Relaxed crystal structures

TiSi2N4 (R-3m), relaxed in r2SCAN:
{"group": "R-3m", "cell": {"a": 2.942, "c": 29.312}, "sites": [["Ti", "3a", 0, 0, 0], ["N", "6c", 0, 0, 0.2953], ["Si", "6c", 0, 0, 0.236], ["N", "6c", 0, 0, 0.1141]]}

TiSi2N4 (P63/mmc), relaxed in r2SCAN:
{"group": "P6_3/mmc", "cell": {"a": 2.923, "c": 19.833}, "sites": [["Ti", "2c", "1/3", "2/3", 0.25], ["N", "4f", "1/3", "2/3", 0.6908], ["Si", "4f", "1/3", "2/3", 0.6029], ["N", "4f", "1/3", "2/3", 0.078]]}

Sc2Hf3N6 (C2/m), relaxed in r2SCAN:
{"group": "C2/m", "cell": {"a": 5.553, "b": 9.576, "c": 5.508, "beta": 109.58}, "sites": [["Sc", "4g", 0, 0.1701, 0], ["Hf", "2c", 0, 0, 0.5], ["Hf", "4h", 0, 0.3377, 0.5], ["N", "4i", 0.2381, 0, 0.2723], ["N", "8j", 0.2672, 0.3224, 0.2662]]}

Li6Hf2TiN6 (P-31m), relaxed in r2SCAN:
{"group": "P-31m", "cell": {"a": 5.522, "c": 5.404}, "sites": [["Ti", "1a", 0, 0, 0], ["Hf", "2c", "1/3", "2/3", 0], ["N", "6k", 0.326, 0, 0.2189], ["Li", "6k", 0.3288, 0, 0.6205]]}

Li6Hf2TiN6 (P31m), relaxed in r2SCAN:
{"group": "P31m", "cell": {"a": 5.541, "c": 5.408}, "sites": [["Ti", "1a", 0, 0, 0.037], ["Hf", "2b", "1/3", "2/3", -0.0192], ["N", "3c", 0.3183, 0, 0.2162], ["N", "3c", 0.663, 0, 0.7748], ["Li", "3c", 0.3094, 0, 0.6187], ["Li", "3c", 0.6518, 0, 0.3785]]}

LiHf2N3 (C2/m), relaxed in r2SCAN:
{"group": "C2/m", "cell": {"a": 5.532, "b": 9.551, "c": 5.473, "beta": 109.69}, "sites": [["Li", "4g", 0, 0.1613, 0], ["Hf", "2b", 0, 0.5, 0], ["Hf", "2c", 0, 0, 0.5], ["Hf", "4h", 0, 0.3304, 0.5], ["N", "4i", 0.271, 0, 0.2617], ["N", "8j", 0.2484, 0.3412, 0.2688]]}

Li8Hf3TiN8 (P3m1), relaxed in r2SCAN:
{"group": "P3m1", "cell": {"a": 6.408, "c": 5.412}, "sites": [["Ti", "1a", 0, 0, 0.0138], ["Hf", "3d", 0.5007, 0.4993, 0.9951], ["N", "3d", 0.1616, 0.8384, 0.2166], ["N", "1c", "2/3", "1/3", 0.2221], ["N", "3d", 0.8352, 0.1648, 0.7798], ["N", "1b", "1/3", "2/3", 0.775], ["Li", "3d", 0.1609, 0.8391, 0.6223], ["Li", "1c", "2/3", "1/3", 0.6109], ["Li", "3d", 0.835, 0.165, 0.3778], ["Li", "1b", "1/3", "2/3", 0.3867]]}

Li18Hf8TiN18 (P-3m1), relaxed in r2SCANh:
{"group": "P-3m1", "cell": {"a": 9.668, "c": 5.404}, "sites": [["Ti", "1a", 0, 0, 0], ["Hf", "6g", 0.3313, 0, 0], ["Hf", "2d", "1/3", "2/3", 0.0038], ["N", "6i", 0.1079, 0.8921, 0.2169], ["N", "6i", 0.4444, 0.5556, 0.223], ["N", "6i", 0.7784, 0.2216, 0.2216], ["Li", "6i", 0.1081, 0.8919, 0.6223], ["Li", "6i", 0.4444, 0.5556, 0.617], ["Li", "6i", 0.7791, 0.2209, 0.6129]]}

Li12Hf5TiN12 (P1), relaxed in r2SCANh:
{"group": "P1", "cell": {"a": 6.432, "b": 9.645, "c": 5.401, "alpha": 90.04, "beta": 89.97, "gamma": 120.05}, "sites": [["Ti", "1a", 0.011, 0.9966, 0.0052], ["Hf", "1a", 0.5078, 0.0012, -0.0028], ["Hf", "1a", -0.0006, 0.3297, -0.003], ["Hf", "1a", 0.4969, 0.3316, -0.0008], ["Hf", "1a", -0.0001, 0.6664, -0.0005], ["Hf", "1a", 0.5028, 0.6692, 0.0037], ["N", "1a", 0.1632, 0.2163, 0.2168], ["N", "1a", 0.1591, 0.894, 0.2163], ["N", "1a", 0.6712, 0.8907, 0.2195], ["N", "1a", 0.6667, 0.2211, 0.2221], ["N", "1a", 0.1679, 0.5574, 0.2232], ["N", "1a", 0.6666, 0.5556, 0.2232], ["N", "1a", 0.8403, 0.785, 0.7848], ["N", "1a", 0.8318, 0.1112, 0.778], ["N", "1a", 0.3213, 0.1065, 0.7842], ["N", "1a", 0.3348, 0.7786, 0.7777], ["N", "1a", 0.8326, 0.445, 0.7769], ["N", "1a", 0.3335, 0.4434, 0.7773], ["Li", "1a", 0.1588, 0.2148, 0.6214], ["Li", "1a", 0.163, 0.8915, 0.6226], ["Li", "1a", 0.6771, 0.8932, 0.6232], ["Li", "1a", 0.6649, 0.221, 0.6112], ["Li", "1a", 0.1684, 0.5561, 0.6159], ["Li", "1a", 0.6675, 0.5574, 0.615], ["Li", "1a", 0.8347, 0.7822, 0.3809], ["Li", "1a", 0.8363, 0.1083, 0.3774], ["Li", "1a", 0.3281, 0.1098, 0.3788], ["Li", "1a", 0.3359, 0.7814, 0.3882], ["Li", "1a", 0.8344, 0.4447, 0.3832], ["Li", "1a", 0.3307, 0.4414, 0.3858]]}

Ca4HfN4 (I-42m), relaxed in r2SCANh:
{"group": "I-42m", "cell": {"a": 8.016, "c": 5.964}, "sites": [["Ca", "8i", 0.174, 0.174, 0.3773], ["Hf", "2a", 0, 0, 0], ["N", "8i", 0.133, 0.133, 0.764]]}

SrHfN2 (P4/nmm), relaxed in r2SCAN:
{"group": "P4/nmm", "origin": 2, "cell": {"a": 4.027, "c": 8.218}, "sites": [["Sr", "2c", 0.25, 0.25, 0.8574], ["Hf", "2c", 0.25, 0.25, 0.4072], ["N", "2b", 0.75, 0.25, 0.5], ["N", "2c", 0.25, 0.25, 0.1651]]}

SrHfN2 (P4/nmm), relaxed in r2SCANh:
{"group": "P4/nmm", "origin": 2, "cell": {"a": 4.021, "c": 8.222}, "sites": [["Sr", "2c", 0.25, 0.25, 0.8578], ["Hf", "2c", 0.25, 0.25, 0.4069], ["N", "2b", 0.75, 0.25, 0.5], ["N", "2c", 0.25, 0.25, 0.1652]]}

Li8Hf3TiN8 (Pm), relaxed in r2SCAN:
{"group": "Pm", "cell": {"a": 5.55, "b": 6.415, "c": 5.413, "beta": 90.03}, "sites": [["Ti", "1a", 0.9918, 0, 0.0247], ["Hf", "1b", 0.0023, 0.5, -0.0094], ["Hf", "2c", 0.4957, 0.2478, 0.9943], ["N", "1a", 0.3198, 0, 0.2178], ["N", "1b", 0.334, 0.5, 0.2222], ["N", "2c", 0.8375, 0.2397, 0.2177], ["N", "1a", 0.6675, 0, 0.7818], ["N", "1b", 0.6671, 0.5, 0.7753], ["N", "2c", 0.1648, 0.2495, 0.7791], ["Li", "1a", 0.3153, 0, 0.6236], ["Li", "1b", 0.3344, 0.5, 0.6108], ["Li", "2c", 0.8387, 0.2391, 0.6237], ["Li", "1a", 0.6578, 0, 0.3838], ["Li", "1b", 0.6733, 0.5, 0.3834], ["Li", "2c", 0.1649, 0.2498, 0.3789]]}

Li8Hf3TiN8 (P-1), relaxed in r2SCAN:
{"group": "P-1", "cell": {"a": 5.564, "b": 12.826, "c": 5.414, "alpha": 89.97, "beta": 89.95, "gamma": 90.04}, "sites": [["Ti", "2i", 0.2532, 0.0611, 0.0406], ["Hf", "2i", 0.2508, 0.3095, -0.0071], ["Hf", "2i", 0.2488, 0.5633, -0.0044], ["Hf", "2i", 0.256, 0.8165, 0.0058], ["N", "2i", 0.5688, 0.0619, 0.216], ["N", "2i", 0.584, 0.3107, 0.2224], ["N", "2i", 0.584, 0.5631, 0.2228], ["N", "2i", 0.5849, 0.8143, 0.2204], ["N", "2i", 0.9045, 0.0563, 0.7819], ["N", "2i", 0.917, 0.3094, 0.7769], ["N", "2i", 0.9172, 0.5636, 0.7778], ["N", "2i", 0.9123, 0.8204, 0.7809], ["Li", "2i", 0.5659, 0.0627, 0.6248], ["Li", "2i", 0.5864, 0.3129, 0.6147], ["Li", "2i", 0.586, 0.5628, 0.6178], ["Li", "2i", 0.5839, 0.8114, 0.6156], ["Li", "2i", 0.9002, 0.0556, 0.3724], ["Li", "2i", 0.922, 0.3066, 0.3842], ["Li", "2i", 0.9197, 0.5636, 0.3854], ["Li", "2i", 0.9129, 0.8242, 0.3745]]}
